Relaxed structures from a DFT study of hexafluorobutadiene adsorbed on hydroxylated wurtzite ZnO(10-10), with 3.0 terminal OH, 3.0 bridging OH and 3.0 H2O per nm²

They can include metastable forms and reference structures, such as a clean host or a free molecule. Learned potentials proposed many of the starting structures, and made any amorphous part.

A slab (C4F6H32O80Zn64), relaxed in r2SCAN+rVV10 with the first 88 atoms held:
186
Lattice="12.9027 0 0 0 10.3924 0 0 0 35" pbc="T T F"
H 1.854 4.167 5.003
H 8.318 4.17 5.008
H 1.847 9.373 5
H 8.319 9.37 5.009
H 6.069 4.037 5.57
H 12.515 4.037 5.569
H 6.075 9.238 5.571
H 12.517 9.236 5.568
O 1.286 4.003 5.761
O 5.088 4.026 5.765
O 7.744 4.007 5.762
O 11.533 4.026 5.764
O 1.282 9.206 5.76
O 5.092 9.226 5.764
O 7.747 9.205 5.763
O 11.533 9.224 5.76
H 4.942 3.122 6.176
H 11.389 3.121 6.174
H 4.946 8.321 6.171
H 11.388 8.32 6.169
H 1.544 2.453 6.562
H 7.999 2.456 6.565
H 1.546 7.647 6.561
H 8.002 7.651 6.565
O 4.84 1.925 7.349
O 11.291 1.925 7.347
Zn 1.596 5.087 7.326
Zn 8.048 5.091 7.327
O 4.841 7.121 7.347
O 11.292 7.121 7.347
Zn 1.595 10.286 7.326
Zn 8.048 10.287 7.33
Zn 4.858 0.016 7.388
Zn 11.307 0.016 7.384
O 1.598 1.899 7.387
O 8.049 1.902 7.389
Zn 4.857 5.213 7.388
Zn 11.308 5.212 7.388
O 1.599 7.095 7.386
O 8.051 7.097 7.39
Zn 3.285 2.573 8.286
Zn 6.37 2.577 8.334
Zn 9.738 2.574 8.288
Zn 12.822 2.575 8.333
O 3.223 4.545 8.29
O 9.675 4.546 8.292
Zn 3.287 7.769 8.285
Zn 6.372 7.772 8.333
Zn 9.739 7.77 8.288
Zn 12.823 7.772 8.332
O 3.223 9.742 8.289
O 9.676 9.742 8.292
O 0.008 4.541 8.365
O 6.46 4.542 8.366
O 0.007 9.737 8.365
O 6.46 9.737 8.367
O 3.217 1.942 10.145
O 9.669 1.943 10.146
O 3.217 7.139 10.144
O 9.669 7.139 10.147
O 0 1.941 10.18
O 6.451 1.942 10.181
Zn 0.002 5.164 10.217
Zn 3.221 5.161 10.169
Zn 6.453 5.164 10.218
Zn 9.673 5.161 10.171
O 0 7.138 10.18
O 6.451 7.138 10.181
Zn 0.001 10.359 10.217
Zn 3.221 10.357 10.169
Zn 6.452 10.36 10.218
Zn 9.673 10.357 10.171
Zn 1.617 2.58 11.08
Zn 4.825 2.575 11.082
Zn 8.068 2.58 11.08
Zn 11.278 2.576 11.082
O 1.624 4.546 11.136
O 4.824 4.545 11.131
O 8.075 4.546 11.136
O 11.277 4.545 11.132
Zn 1.617 7.777 11.079
Zn 4.826 7.771 11.081
Zn 8.068 7.777 11.08
Zn 11.279 7.772 11.082
O 1.623 9.742 11.136
O 4.824 9.74 11.131
O 8.075 9.743 11.136
O 11.276 9.74 11.132
O 1.597 1.962 12.951
O 4.845 1.96 12.955
O 8.049 1.961 12.951
O 11.292 1.959 12.956
Zn 1.608 5.192 12.987
Zn 4.844 5.185 12.983
Zn 8.059 5.19 12.989
Zn 11.29 5.182 12.984
O 1.601 7.16 12.951
O 4.846 7.157 12.958
O 8.046 7.159 12.954
O 11.293 7.154 12.954
Zn 1.609 10.386 12.989
Zn 4.844 10.379 12.984
Zn 8.056 10.384 12.991
Zn 11.29 10.379 12.984
Zn 3.217 2.585 13.868
Zn 6.452 2.581 13.915
Zn 9.666 2.581 13.879
Zn 12.898 2.578 13.914
O 0.003 4.555 13.921
O 3.222 4.557 13.898
O 6.453 4.56 13.931
O 9.672 4.553 13.902
Zn 3.219 7.782 13.874
Zn 6.45 7.776 13.925
Zn 9.668 7.778 13.875
Zn 12.9 7.777 13.909
O 0.002 9.754 13.924
O 3.223 9.754 13.904
O 6.451 9.754 13.936
O 9.671 9.751 13.903
O 3.212 1.962 15.716
O 9.658 1.955 15.725
Zn 3.297 5.199 15.74
Zn 9.752 5.188 15.749
O 3.212 7.163 15.724
O 9.666 7.152 15.719
Zn 3.302 10.389 15.748
O 6.447 1.961 15.79
O 12.896 1.961 15.791
Zn 6.39 5.195 15.79
Zn 12.834 5.185 15.778
O 6.447 7.168 15.808
O 12.899 7.157 15.782
Zn 6.382 10.379 15.799
Zn 9.747 10.383 15.751
Zn 12.83 10.382 15.783
Zn 1.62 2.507 16.748
Zn 11.262 2.626 16.701
Zn 4.819 2.652 16.676
O 1.62 4.513 16.683
O 8.07 4.506 16.688
O 11.288 4.534 16.726
O 4.83 4.558 16.73
Zn 4.813 7.834 16.711
Zn 11.27 7.825 16.695
O 1.618 9.711 16.688
O 8.071 9.704 16.695
O 11.283 9.733 16.731
Zn 8.07 2.502 16.769
Zn 1.616 7.706 16.75
Zn 8.082 7.702 16.772
O 4.825 9.745 16.753
H 1.661 5.066 17.508
H 8.137 5.066 17.51
H 1.665 10.261 17.513
H 8.118 10.254 17.523
H 11.176 0.537 17.913
H 4.728 0.574 17.894
H 4.695 5.736 17.905
H 11.219 5.734 17.904
O 1.938 1.427 18.317
O 8.374 1.414 18.328
O 11.028 1.441 18.322
O 4.58 1.48 18.301
O 1.901 6.616 18.317
O 4.528 6.636 18.322
O 8.441 6.582 18.299
O 11.071 6.636 18.316
H 3.592 1.497 18.478
H 10.046 1.451 18.518
H 3.535 6.645 18.486
H 10.082 6.637 18.494
H 1.384 1.604 19.081
H 7.794 1.553 19.082
H 1.331 6.788 19.071
H 7.908 6.766 19.076
F 6.783 8.887 19.462
F 2.912 8.995 20.18
C 5.793 8.733 20.379
F 6.356 6.481 20.592
C 3.68 9.962 20.624
C 5.009 9.891 20.689
C 5.635 7.526 20.916
F 2.987 0.606 21.023
F 5.684 0.593 21.099
F 4.732 7.234 21.817

A slab (C4F6H32O80Zn64), relaxed in r2SCAN+rVV10 with the first 88 atoms held:
186
Lattice="12.9027 0 0 0 10.3924 0 0 0 35" pbc="T T F"
H 1.854 4.167 5.003
H 8.318 4.17 5.008
H 1.847 9.373 5
H 8.319 9.37 5.009
H 6.069 4.037 5.57
H 12.515 4.037 5.569
H 6.075 9.238 5.571
H 12.517 9.236 5.568
O 1.286 4.003 5.761
O 5.088 4.026 5.765
O 7.744 4.007 5.762
O 11.533 4.026 5.764
O 1.282 9.206 5.76
O 5.092 9.226 5.764
O 7.747 9.205 5.763
O 11.533 9.224 5.76
H 4.942 3.122 6.176
H 11.389 3.121 6.174
H 4.946 8.321 6.171
H 11.388 8.32 6.169
H 1.544 2.453 6.562
H 7.999 2.456 6.565
H 1.546 7.647 6.561
H 8.002 7.651 6.565
O 4.84 1.925 7.349
O 11.291 1.925 7.347
Zn 1.596 5.087 7.326
Zn 8.048 5.091 7.327
O 4.841 7.121 7.347
O 11.292 7.121 7.347
Zn 1.595 10.286 7.326
Zn 8.048 10.287 7.33
Zn 4.858 0.016 7.388
Zn 11.307 0.016 7.384
O 1.598 1.899 7.387
O 8.049 1.902 7.389
Zn 4.857 5.213 7.388
Zn 11.308 5.212 7.388
O 1.599 7.095 7.386
O 8.051 7.097 7.39
Zn 3.285 2.573 8.286
Zn 6.37 2.577 8.334
Zn 9.738 2.574 8.288
Zn 12.822 2.575 8.333
O 3.223 4.545 8.29
O 9.675 4.546 8.292
Zn 3.287 7.769 8.285
Zn 6.372 7.772 8.333
Zn 9.739 7.77 8.288
Zn 12.823 7.772 8.332
O 3.223 9.742 8.289
O 9.676 9.742 8.292
O 0.008 4.541 8.365
O 6.46 4.542 8.366
O 0.007 9.737 8.365
O 6.46 9.737 8.367
O 3.217 1.942 10.145
O 9.669 1.943 10.146
O 3.217 7.139 10.144
O 9.669 7.139 10.147
O 0 1.941 10.18
O 6.451 1.942 10.181
Zn 0.002 5.164 10.217
Zn 3.221 5.161 10.169
Zn 6.453 5.164 10.218
Zn 9.673 5.161 10.171
O 0 7.138 10.18
O 6.451 7.138 10.181
Zn 0.001 10.359 10.217
Zn 3.221 10.357 10.169
Zn 6.452 10.36 10.218
Zn 9.673 10.357 10.171
Zn 1.617 2.58 11.08
Zn 4.825 2.575 11.082
Zn 8.068 2.58 11.08
Zn 11.278 2.576 11.082
O 1.624 4.546 11.136
O 4.824 4.545 11.131
O 8.075 4.546 11.136
O 11.277 4.545 11.132
Zn 1.617 7.777 11.079
Zn 4.826 7.771 11.081
Zn 8.068 7.777 11.08
Zn 11.279 7.772 11.082
O 1.623 9.742 11.136
O 4.824 9.74 11.131
O 8.075 9.743 11.136
O 11.276 9.74 11.132
O 1.6 1.962 12.951
O 4.844 1.959 12.957
O 8.048 1.962 12.952
O 11.294 1.96 12.956
Zn 1.61 5.191 12.988
Zn 4.841 5.183 12.985
Zn 8.057 5.19 12.989
Zn 11.293 5.183 12.984
O 1.599 7.16 12.951
O 4.842 7.156 12.957
O 8.047 7.159 12.953
O 11.295 7.155 12.956
Zn 1.609 10.386 12.989
Zn 4.841 10.379 12.985
Zn 8.057 10.386 12.989
Zn 11.293 10.38 12.984
Zn 0 2.58 13.914
Zn 3.219 2.583 13.876
Zn 6.449 2.58 13.919
Zn 9.668 2.583 13.874
O 0.004 4.558 13.925
O 3.222 4.556 13.904
O 6.453 4.558 13.93
O 9.672 4.556 13.9
Zn -0.001 7.777 13.914
Zn 3.217 7.779 13.879
Zn 6.448 7.775 13.919
Zn 9.669 7.778 13.873
O 0.002 9.755 13.928
O 3.221 9.752 13.904
O 6.453 9.753 13.93
O 9.672 9.751 13.899
O 3.213 1.959 15.722
O 9.662 1.958 15.721
Zn 9.748 5.192 15.745
O 3.208 7.155 15.727
O 9.664 7.157 15.721
Zn 9.746 10.386 15.742
O 6.45 1.963 15.797
O 12.901 1.962 15.79
Zn 3.3 5.191 15.751
Zn 6.383 5.186 15.79
Zn 12.84 5.191 15.782
O 6.447 7.159 15.797
O 12.899 7.163 15.792
Zn 3.3 10.387 15.751
Zn 6.382 10.383 15.79
Zn 12.837 10.382 15.787
Zn 4.816 2.631 16.703
Zn 11.269 2.635 16.69
O 1.618 4.516 16.694
O 4.832 4.54 16.735
O 8.072 4.51 16.693
O 11.286 4.541 16.723
Zn 4.813 7.826 16.705
Zn 11.27 7.827 16.7
O 1.618 9.711 16.694
O 4.832 9.735 16.733
O 8.071 9.711 16.695
O 11.279 9.738 16.732
Zn 1.623 2.509 16.759
Zn 8.075 2.503 16.767
Zn 1.62 7.706 16.766
Zn 8.073 7.708 16.758
H 1.664 5.07 17.518
H 8.122 5.06 17.519
H 1.671 10.267 17.518
H 8.127 10.262 17.522
H 4.736 0.542 17.916
H 11.171 0.533 17.856
H 4.723 5.738 17.919
H 11.193 5.718 17.884
O 1.938 1.422 18.316
O 4.588 1.447 18.323
O 8.402 1.419 18.327
O 11.045 1.431 18.298
O 1.912 6.62 18.33
O 4.572 6.642 18.325
O 8.409 6.617 18.31
O 11.027 6.618 18.304
H 10.027 6.621 18.448
H 3.604 1.456 18.512
H 10.063 1.451 18.502
H 3.591 6.652 18.52
H 1.376 1.582 19.078
H 7.848 1.573 19.097
H 1.34 6.793 19.083
H 7.919 6.829 19.11
F 12.733 9.09 19.553
C 12.153 9.941 20.368
F 12.896 0.607 20.582
F 8.864 8.716 20.595
C 10.177 8.553 20.88
C 10.97 9.746 20.948
F 9.872 6.246 20.997
C 10.62 7.314 21.093
F 11.859 7.025 21.404
F 10.475 0.356 21.705

A slab (C4F6H32O80Zn64), relaxed in r2SCAN+rVV10 with the first 88 atoms held:
186
Lattice="12.9027 0 0 0 10.3924 0 0 0 35" pbc="T T F"
H 1.854 4.167 5.003
H 8.318 4.17 5.008
H 1.847 9.373 5
H 8.319 9.37 5.009
H 6.069 4.037 5.57
H 12.515 4.037 5.569
H 6.075 9.238 5.571
H 12.517 9.236 5.568
O 1.286 4.003 5.761
O 5.088 4.026 5.765
O 7.744 4.007 5.762
O 11.533 4.026 5.764
O 1.282 9.206 5.76
O 5.092 9.226 5.764
O 7.747 9.205 5.763
O 11.533 9.224 5.76
H 4.942 3.122 6.176
H 11.389 3.121 6.174
H 4.946 8.321 6.171
H 11.388 8.32 6.169
H 1.544 2.453 6.562
H 7.999 2.456 6.565
H 1.546 7.647 6.561
H 8.002 7.651 6.565
O 4.84 1.925 7.349
O 11.291 1.925 7.347
Zn 1.596 5.087 7.326
Zn 8.048 5.091 7.327
O 4.841 7.121 7.347
O 11.292 7.121 7.347
Zn 1.595 10.286 7.326
Zn 8.048 10.287 7.33
Zn 4.858 0.016 7.388
Zn 11.307 0.016 7.384
O 1.598 1.899 7.387
O 8.049 1.902 7.389
Zn 4.857 5.213 7.388
Zn 11.308 5.212 7.388
O 1.599 7.095 7.386
O 8.051 7.097 7.39
Zn 3.285 2.573 8.286
Zn 6.37 2.577 8.334
Zn 9.738 2.574 8.288
Zn 12.822 2.575 8.333
O 3.223 4.545 8.29
O 9.675 4.546 8.292
Zn 3.287 7.769 8.285
Zn 6.372 7.772 8.333
Zn 9.739 7.77 8.288
Zn 12.823 7.772 8.332
O 3.223 9.742 8.289
O 9.676 9.742 8.292
O 0.008 4.541 8.365
O 6.46 4.542 8.366
O 0.007 9.737 8.365
O 6.46 9.737 8.367
O 3.217 1.942 10.145
O 9.669 1.943 10.146
O 3.217 7.139 10.144
O 9.669 7.139 10.147
O 0 1.941 10.18
O 6.451 1.942 10.181
Zn 0.002 5.164 10.217
Zn 3.221 5.161 10.169
Zn 6.453 5.164 10.218
Zn 9.673 5.161 10.171
O 0 7.138 10.18
O 6.451 7.138 10.181
Zn 0.001 10.359 10.217
Zn 3.221 10.357 10.169
Zn 6.452 10.36 10.218
Zn 9.673 10.357 10.171
Zn 1.617 2.58 11.08
Zn 4.825 2.575 11.082
Zn 8.068 2.58 11.08
Zn 11.278 2.576 11.082
O 1.624 4.546 11.136
O 4.824 4.545 11.131
O 8.075 4.546 11.136
O 11.277 4.545 11.132
Zn 1.617 7.777 11.079
Zn 4.826 7.771 11.081
Zn 8.068 7.777 11.08
Zn 11.279 7.772 11.082
O 1.623 9.742 11.136
O 4.824 9.74 11.131
O 8.075 9.743 11.136
O 11.276 9.74 11.132
O 1.595 1.961 12.952
O 4.84 1.958 12.953
O 8.05 1.962 12.951
O 11.296 1.959 12.957
Zn 1.608 5.191 12.989
Zn 4.838 5.185 12.983
Zn 8.059 5.191 12.987
Zn 11.296 5.183 12.984
O 1.596 7.159 12.952
O 4.84 7.157 12.956
O 8.05 7.16 12.953
O 11.297 7.156 12.957
Zn 1.605 10.384 12.991
Zn 4.838 10.378 12.984
Zn 8.06 10.386 12.989
Zn 11.294 10.379 12.985
Zn 3.216 2.583 13.872
Zn 6.447 2.582 13.906
Zn 9.67 2.583 13.873
Zn 12.901 2.576 13.922
O 0.004 4.554 13.928
O 3.22 4.556 13.903
O 6.452 4.559 13.922
O 9.674 4.555 13.897
Zn -0.001 7.777 13.92
Zn 3.215 7.779 13.879
Zn 6.447 7.777 13.913
Zn 9.671 7.779 13.875
O 0 9.755 13.937
O 3.219 9.751 13.903
O 6.453 9.754 13.923
O 9.674 9.752 13.903
O 3.213 1.959 15.717
O 9.66 1.955 15.72
Zn 3.298 5.191 15.75
Zn 9.753 5.196 15.738
O 3.207 7.155 15.725
O 9.665 7.16 15.725
Zn 9.748 10.382 15.748
O 6.445 1.964 15.78
O 12.896 1.958 15.802
Zn 6.379 5.191 15.779
Zn 12.841 5.189 15.785
O 6.445 7.162 15.79
O 12.899 7.161 15.797
Zn 3.298 10.387 15.75
Zn 6.381 10.384 15.781
Zn 12.832 10.376 15.801
Zn 8.066 2.517 16.741
Zn 4.817 2.632 16.694
Zn 11.261 2.625 16.7
O 1.618 4.514 16.695
O 4.833 4.541 16.729
O 8.072 4.521 16.678
O 11.284 4.533 16.719
Zn 4.811 7.828 16.699
Zn 11.271 7.825 16.711
O 1.619 9.706 16.694
O 4.834 9.736 16.728
O 8.068 9.712 16.693
Zn 1.626 2.509 16.758
Zn 1.621 7.703 16.775
Zn 8.07 7.706 16.754
O 11.275 9.736 16.751
H 1.668 5.069 17.52
H 8.125 5.074 17.502
H 1.679 10.257 17.519
H 8.111 10.264 17.517
H 4.755 0.545 17.908
H 11.134 0.537 17.9
H 4.731 5.738 17.91
H 11.191 5.695 17.868
O 1.976 1.421 18.306
O 4.61 1.449 18.317
O 8.358 1.447 18.314
O 10.983 1.438 18.322
O 1.932 6.612 18.329
O 4.584 6.641 18.32
O 8.381 6.626 18.321
O 11.043 6.596 18.298
H 3.623 1.457 18.502
H 9.99 1.458 18.49
H 10.064 6.604 18.496
H 3.601 6.651 18.515
H 1.425 1.568 19.077
H 7.787 1.612 19.069
H 7.776 6.743 19.057
H 1.37 6.804 19.084
F 0.103 8.914 19.651
F 9.092 9.544 20.01
C 11.961 9.327 20.411
F 12.886 1.076 20.543
C 9.648 8.514 20.604
C 11.957 0.199 20.831
C 10.961 8.354 20.751
F 8.755 7.676 21.072
F 11.401 7.217 21.326
F 11.021 0.715 21.585

A slab (C4F6H32O80Zn64), relaxed in r2SCAN+rVV10 with the first 88 atoms held:
186
Lattice="12.9027 0 0 0 10.3924 0 0 0 35" pbc="T T F"
H 1.854 4.167 5.003
H 8.318 4.17 5.008
H 1.847 9.373 5
H 8.319 9.37 5.009
H 6.069 4.037 5.57
H 12.515 4.037 5.569
H 6.075 9.238 5.571
H 12.517 9.236 5.568
O 1.286 4.003 5.761
O 5.088 4.026 5.765
O 7.744 4.007 5.762
O 11.533 4.026 5.764
O 1.282 9.206 5.76
O 5.092 9.226 5.764
O 7.747 9.205 5.763
O 11.533 9.224 5.76
H 4.942 3.122 6.176
H 11.389 3.121 6.174
H 4.946 8.321 6.171
H 11.388 8.32 6.169
H 1.544 2.453 6.562
H 7.999 2.456 6.565
H 1.546 7.647 6.561
H 8.002 7.651 6.565
O 4.84 1.925 7.349
O 11.291 1.925 7.347
Zn 1.596 5.087 7.326
Zn 8.048 5.091 7.327
O 4.841 7.121 7.347
O 11.292 7.121 7.347
Zn 1.595 10.286 7.326
Zn 8.048 10.287 7.33
Zn 4.858 0.016 7.388
Zn 11.307 0.016 7.384
O 1.598 1.899 7.387
O 8.049 1.902 7.389
Zn 4.857 5.213 7.388
Zn 11.308 5.212 7.388
O 1.599 7.095 7.386
O 8.051 7.097 7.39
Zn 3.285 2.573 8.286
Zn 6.37 2.577 8.334
Zn 9.738 2.574 8.288
Zn 12.822 2.575 8.333
O 3.223 4.545 8.29
O 9.675 4.546 8.292
Zn 3.287 7.769 8.285
Zn 6.372 7.772 8.333
Zn 9.739 7.77 8.288
Zn 12.823 7.772 8.332
O 3.223 9.742 8.289
O 9.676 9.742 8.292
O 0.008 4.541 8.365
O 6.46 4.542 8.366
O 0.007 9.737 8.365
O 6.46 9.737 8.367
O 3.217 1.942 10.145
O 9.669 1.943 10.146
O 3.217 7.139 10.144
O 9.669 7.139 10.147
O 0 1.941 10.18
O 6.451 1.942 10.181
Zn 0.002 5.164 10.217
Zn 3.221 5.161 10.169
Zn 6.453 5.164 10.218
Zn 9.673 5.161 10.171
O 0 7.138 10.18
O 6.451 7.138 10.181
Zn 0.001 10.359 10.217
Zn 3.221 10.357 10.169
Zn 6.452 10.36 10.218
Zn 9.673 10.357 10.171
Zn 1.617 2.58 11.08
Zn 4.825 2.575 11.082
Zn 8.068 2.58 11.08
Zn 11.278 2.576 11.082
O 1.624 4.546 11.136
O 4.824 4.545 11.131
O 8.075 4.546 11.136
O 11.277 4.545 11.132
Zn 1.617 7.777 11.079
Zn 4.826 7.771 11.081
Zn 8.068 7.777 11.08
Zn 11.279 7.772 11.082
O 1.623 9.742 11.136
O 4.824 9.74 11.131
O 8.075 9.743 11.136
O 11.276 9.74 11.132
O 1.599 1.963 12.953
O 4.844 1.96 12.958
O 8.047 1.963 12.954
O 11.293 1.96 12.956
Zn 1.605 5.191 12.987
Zn 4.841 5.182 12.984
Zn 8.06 5.19 12.989
Zn 11.292 5.183 12.985
O 1.596 7.159 12.951
O 4.843 7.155 12.956
O 8.05 7.159 12.952
O 11.293 7.155 12.956
Zn 1.606 10.387 12.988
Zn 4.842 10.381 12.983
Zn 8.059 10.387 12.989
Zn 11.29 10.38 12.984
Zn 3.218 2.582 13.879
Zn 6.449 2.579 13.924
Zn 9.667 2.583 13.877
Zn 12.9 2.581 13.914
O 0.001 4.558 13.93
O 3.218 4.554 13.897
O 6.455 4.556 13.924
O 9.673 4.556 13.904
Zn 3.216 7.78 13.871
Zn 6.45 7.778 13.913
Zn 9.668 7.779 13.877
Zn 12.899 7.775 13.915
O 0 9.753 13.924
O 3.222 9.752 13.899
O 6.453 9.756 13.93
O 9.671 9.752 13.905
O 3.213 1.961 15.728
O 9.661 1.96 15.724
Zn 3.292 5.19 15.74
O 3.207 7.155 15.718
O 9.661 7.154 15.724
Zn 3.297 10.388 15.743
O 6.444 1.967 15.805
O 12.898 1.964 15.789
Zn 6.388 5.186 15.783
Zn 9.751 5.189 15.751
Zn 12.833 5.185 15.79
O 6.449 7.16 15.789
O 12.895 7.157 15.792
Zn 6.384 10.387 15.789
Zn 9.75 10.388 15.751
Zn 12.832 10.384 15.781
Zn 4.813 2.639 16.717
Zn 11.267 2.632 16.698
O 1.618 4.51 16.695
O 4.829 4.549 16.713
O 8.071 4.512 16.692
O 11.283 4.541 16.737
Zn 4.814 7.827 16.687
Zn 11.265 7.828 16.699
O 1.617 9.709 16.681
O 4.83 9.735 16.73
O 8.069 9.71 16.694
O 11.284 9.736 16.732
Zn 1.621 2.504 16.761
Zn 8.073 2.507 16.771
Zn 1.618 7.707 16.753
Zn 8.072 7.703 16.759
H 1.677 5.054 17.523
H 8.115 5.061 17.519
H 1.66 10.268 17.505
H 8.124 10.262 17.52
H 4.709 0.519 17.891
H 11.2 0.543 17.91
H 4.725 5.734 17.875
H 11.178 5.738 17.913
O 1.901 1.39 18.312
O 4.555 1.417 18.317
O 8.41 1.415 18.323
O 11.052 1.445 18.322
O 1.943 6.638 18.323
O 4.579 6.633 18.306
O 8.376 6.624 18.328
O 11.032 6.642 18.324
H 3.569 1.43 18.496
H 10.065 1.453 18.504
H 3.589 6.649 18.481
H 10.051 6.655 18.517
H 1.333 1.566 19.066
H 7.878 1.618 19.096
H 1.383 6.799 19.086
H 7.793 6.781 19.075
F 6.311 3.688 19.226
F 3.382 3.93 19.346
C 5.521 3.52 20.316
C 4.262 4.209 20.336
F 7.151 2.141 21.247
C 5.974 2.723 21.279
C 3.896 5.103 21.251
F 2.72 5.677 21.284
F 4.662 5.5 22.238
F 5.318 2.433 22.374

A slab (C4F6H32O80Zn64), relaxed in r2SCAN+rVV10 with the first 88 atoms held:
186
Lattice="12.9027 0 0 0 10.3924 0 0 0 35" pbc="T T F"
H 1.854 4.167 5.003
H 8.318 4.17 5.008
H 1.847 9.373 5
H 8.319 9.37 5.009
H 6.069 4.037 5.57
H 12.515 4.037 5.569
H 6.075 9.238 5.571
H 12.517 9.236 5.568
O 1.286 4.003 5.761
O 5.088 4.026 5.765
O 7.744 4.007 5.762
O 11.533 4.026 5.764
O 1.282 9.206 5.76
O 5.092 9.226 5.764
O 7.747 9.205 5.763
O 11.533 9.224 5.76
H 4.942 3.122 6.176
H 11.389 3.121 6.174
H 4.946 8.321 6.171
H 11.388 8.32 6.169
H 1.544 2.453 6.562
H 7.999 2.456 6.565
H 1.546 7.647 6.561
H 8.002 7.651 6.565
O 4.84 1.925 7.349
O 11.291 1.925 7.347
Zn 1.596 5.087 7.326
Zn 8.048 5.091 7.327
O 4.841 7.121 7.347
O 11.292 7.121 7.347
Zn 1.595 10.286 7.326
Zn 8.048 10.287 7.33
Zn 4.858 0.016 7.388
Zn 11.307 0.016 7.384
O 1.598 1.899 7.387
O 8.049 1.902 7.389
Zn 4.857 5.213 7.388
Zn 11.308 5.212 7.388
O 1.599 7.095 7.386
O 8.051 7.097 7.39
Zn 3.285 2.573 8.286
Zn 6.37 2.577 8.334
Zn 9.738 2.574 8.288
Zn 12.822 2.575 8.333
O 3.223 4.545 8.29
O 9.675 4.546 8.292
Zn 3.287 7.769 8.285
Zn 6.372 7.772 8.333
Zn 9.739 7.77 8.288
Zn 12.823 7.772 8.332
O 3.223 9.742 8.289
O 9.676 9.742 8.292
O 0.008 4.541 8.365
O 6.46 4.542 8.366
O 0.007 9.737 8.365
O 6.46 9.737 8.367
O 3.217 1.942 10.145
O 9.669 1.943 10.146
O 3.217 7.139 10.144
O 9.669 7.139 10.147
O 0 1.941 10.18
O 6.451 1.942 10.181
Zn 0.002 5.164 10.217
Zn 3.221 5.161 10.169
Zn 6.453 5.164 10.218
Zn 9.673 5.161 10.171
O 0 7.138 10.18
O 6.451 7.138 10.181
Zn 0.001 10.359 10.217
Zn 3.221 10.357 10.169
Zn 6.452 10.36 10.218
Zn 9.673 10.357 10.171
Zn 1.617 2.58 11.08
Zn 4.825 2.575 11.082
Zn 8.068 2.58 11.08
Zn 11.278 2.576 11.082
O 1.624 4.546 11.136
O 4.824 4.545 11.131
O 8.075 4.546 11.136
O 11.277 4.545 11.132
Zn 1.617 7.777 11.079
Zn 4.826 7.771 11.081
Zn 8.068 7.777 11.08
Zn 11.279 7.772 11.082
O 1.623 9.742 11.136
O 4.824 9.74 11.131
O 8.075 9.743 11.136
O 11.276 9.74 11.132
O 8.05 1.962 12.95
O 8.059 7.157 12.944
O 1.6 1.965 12.954
O 4.835 1.961 12.954
O 11.294 1.958 12.952
Zn 1.607 5.19 12.993
Zn 4.825 5.185 12.984
Zn 8.062 5.189 12.985
Zn 11.3 5.184 12.985
O 1.603 7.158 12.961
O 4.824 7.157 12.959
O 11.306 7.154 12.959
Zn 1.612 10.384 12.992
Zn 4.836 10.38 12.982
Zn 8.067 10.388 12.987
Zn 11.295 10.377 12.985
Zn 3.217 2.595 13.875
Zn 6.447 2.572 13.909
Zn 9.669 2.577 13.875
Zn 12.896 2.581 13.911
O 6.447 4.548 13.901
O 0.006 4.561 13.948
O 3.214 4.572 13.939
O 9.676 4.55 13.891
Zn 0.005 7.771 13.937
Zn 3.209 7.77 13.911
Zn 6.449 7.789 13.874
Zn 9.677 7.782 13.869
O 0.004 9.747 13.918
O 3.225 9.742 13.903
O 6.455 9.764 13.918
O 9.675 9.753 13.904
Zn 3.316 0.002 15.743
O 3.225 1.971 15.719
O 9.657 1.96 15.721
Zn 6.393 5.178 15.747
Zn 9.743 5.178 15.734
O 6.454 7.148 15.729
O 9.664 7.144 15.71
Zn 6.394 0.008 15.777
O 6.442 1.978 15.791
O 12.874 1.955 15.779
Zn 3.299 5.192 15.794
Zn 12.816 5.197 15.807
O 0.015 7.16 15.822
O 3.208 7.155 15.786
Zn 9.762 10.389 15.755
Zn 12.83 10.367 15.782
O 1.631 9.735 16.647
Zn 1.605 2.44 16.73
Zn 4.818 2.637 16.72
Zn 11.256 2.627 16.71
O 1.61 4.479 16.723
O 8.062 4.502 16.669
O 11.269 4.542 16.745
Zn 8.056 7.712 16.71
Zn 4.854 7.848 16.664
Zn 11.258 7.819 16.705
O 4.849 9.745 16.722
O 8.072 9.71 16.68
O 11.287 9.72 16.725
Zn 8.071 2.499 16.77
O 4.852 4.557 16.751
Zn 1.638 7.707 16.846
H 8.09 5.069 17.487
H 1.692 10.278 17.48
H 8.125 10.255 17.512
H 1.591 4.786 17.641
H 4.998 5.712 17.834
H 4.737 0.553 17.937
H 11.058 5.71 17.91
H 11.206 0.545 17.971
O 1.946 1.42 18.31
O 8.383 1.405 18.318
O 4.576 1.456 18.331
O 11.041 1.46 18.329
O 5.095 6.629 18.271
O 8.309 6.601 18.269
O 10.837 6.612 18.303
H 9.813 6.617 18.419
H 3.588 1.454 18.52
H 10.063 1.452 18.537
C 1.504 7.11 18.791
F 0.459 6.232 18.95
H 4.352 6.692 18.889
H 7.732 6.766 19.02
H 1.375 1.5 19.079
H 7.83 1.557 19.089
F 2.612 6.342 19.259
F 2.573 9.005 19.489
C 1.416 8.312 19.654
H 11.446 6.932 19.822
F 11.066 9.218 19.944
C 0.448 8.949 20.321
O 11.691 7.218 20.74
C 11.965 8.518 20.747
F 0.696 10.222 20.68
F 11.78 8.989 22.003
